Relaxed surfaces of PtIn (P6/mmm)

Miller indices refer to the conventional cell with roughly a = 5.5 Å, c = 4.5 Å. A slab's termination, or an adsorbate's site, needn't be the most stable one. Unless it was free, the lattice is the bulk crystal's, which may come from another functional.

A (0001) slab (6 In and 6 Pt atoms), relaxed in r2SCAN with the first 6 atoms held:
12
Lattice="5.5881 0 0 -2.794 4.8394 0 0 0 21.1678" pbc="T T F"
In 2.794 1.613 5.828
In 0 3.226 5.828
In 0 0 8.196
Pt 2.794 0 8.196
Pt -1.397 2.42 8.196
Pt 1.397 2.42 8.196
In 2.794 1.613 10.46
In 0 3.226 10.46
Pt 2.794 0 12.605
Pt -1.397 2.42 12.605
Pt 1.397 2.42 12.605
In 0 0 12.924

A (0001) slab (6 In and 6 Pt atoms), relaxed in r2SCAN with the first 6 atoms held:
12
Lattice="5.5881 0 0 -2.794 4.8394 0 0 0 21.1678" pbc="T T F"
In 0 0 5.731
Pt 2.794 0 6.052
Pt -1.397 2.42 6.052
Pt 1.397 2.42 6.052
In 2.794 1.613 8.196
In 0 3.226 8.196
In 0 0 10.538
Pt 2.794 0 10.456
Pt -1.397 2.42 10.456
Pt 1.397 2.42 10.456
In 2.794 1.613 12.833
In 0 3.226 12.833

A (0001) slab with H added as an adsorbate (1 H, 6 In and 6 Pt atoms), relaxed in r2SCAN with the first 6 atoms held:
13
Lattice="5.5881 0 0 -2.794 4.8394 0 0 0 21.1678" pbc="T T F"
In 2.794 1.613 5.828
In 0 3.226 5.828
In 0 0 8.196
Pt 2.794 0 8.196
Pt -1.397 2.42 8.196
Pt 1.397 2.42 8.196
In 2.794 1.613 10.438
In 0 3.226 10.458
Pt 2.795 0.031 12.654
Pt 1.425 2.405 12.654
Pt 4.165 2.405 12.655
In 0.001 0.001 12.922
H -0.001 3.226 13.481

A (0001) slab with H added as an adsorbate (1 H, 6 In and 6 Pt atoms), relaxed in r2SCAN with the first 6 atoms held:
13
Lattice="5.5881 0 0 -2.794 4.8394 0 0 0 21.1678" pbc="T T F"
In 0 0 5.731
Pt 2.794 0 6.052
Pt -1.397 2.42 6.052
Pt 1.397 2.42 6.052
In 2.794 1.613 8.196
In 0 3.226 8.196
Pt 2.794 0 10.4
Pt -1.397 2.42 10.442
Pt 1.397 2.42 10.442
In 0 0.001 10.511
In 2.794 1.832 12.858
In 0 3.014 12.855
H 2.794 0.003 13.525

A (0001) slab with H added as an adsorbate (1 H, 6 In and 6 Pt atoms), relaxed in r2SCAN with the first 6 atoms held:
13
Lattice="5.5881 0 0 -2.794 4.8394 0 0 0 21.1678" pbc="T T F"
In 2.794 1.613 5.828
In 0 3.226 5.828
In 0 0 8.196
Pt 2.794 0 8.196
Pt -1.397 2.42 8.196
Pt 1.397 2.42 8.196
In 2.794 1.578 10.463
In 0 3.262 10.463
Pt -1.397 2.42 12.609
Pt 1.397 2.42 12.609
Pt 2.794 0 12.725
In 0 0 12.897
H 2.794 0 14.305

A (0001) slab with S added as an adsorbate (6 In, 6 Pt and 1 S atoms), relaxed in r2SCAN with the first 6 atoms held:
13
Lattice="5.5881 0 0 -2.794 4.8394 0 0 0 21.1678" pbc="T T F"
In 0 0 5.731
Pt 2.794 0 6.052
Pt -1.397 2.42 6.052
Pt 1.397 2.42 6.052
In 2.794 1.613 8.196
In 0 3.226 8.196
Pt 1.397 2.42 10.42
In 0 0 10.477
Pt 2.794 0 10.454
Pt -1.397 2.42 10.454
In 2.913 1.544 12.777
In -0.119 3.295 12.777
S 1.397 2.42 14.446

A (0001) slab with S added as an adsorbate (6 In, 6 Pt and 1 S atoms), relaxed in r2SCAN with the first 6 atoms held:
13
Lattice="5.5881 0 0 -2.794 4.8394 0 0 0 21.1678" pbc="T T F"
In 0 0 5.731
Pt 2.794 0 6.052
Pt -1.397 2.42 6.052
Pt 1.397 2.42 6.052
In 2.794 1.613 8.196
In 0 3.226 8.196
Pt 2.794 0.019 10.394
Pt -1.442 2.502 10.424
Pt 1.442 2.502 10.424
In 0 0.121 10.821
In 0 3.223 12.748
In 2.794 1.396 12.813
S 0 0.82 13.568

A (0001) slab with S added as an adsorbate (6 In, 6 Pt and 1 S atoms), relaxed in r2SCAN with the first 6 atoms held:
13
Lattice="5.5881 0 0 -2.794 4.8394 0 0 0 21.1678" pbc="T T F"
In 2.794 1.613 5.828
In 0 3.226 5.828
In 0 0 8.196
Pt 2.794 0 8.196
Pt -1.397 2.42 8.196
Pt 1.397 2.42 8.196
In 2.794 1.613 10.446
In 0 3.226 10.478
In 0 0 12.711
Pt 2.794 0.032 12.712
Pt 1.425 2.404 12.712
Pt 4.163 2.404 12.712
S 0 3.226 14.397
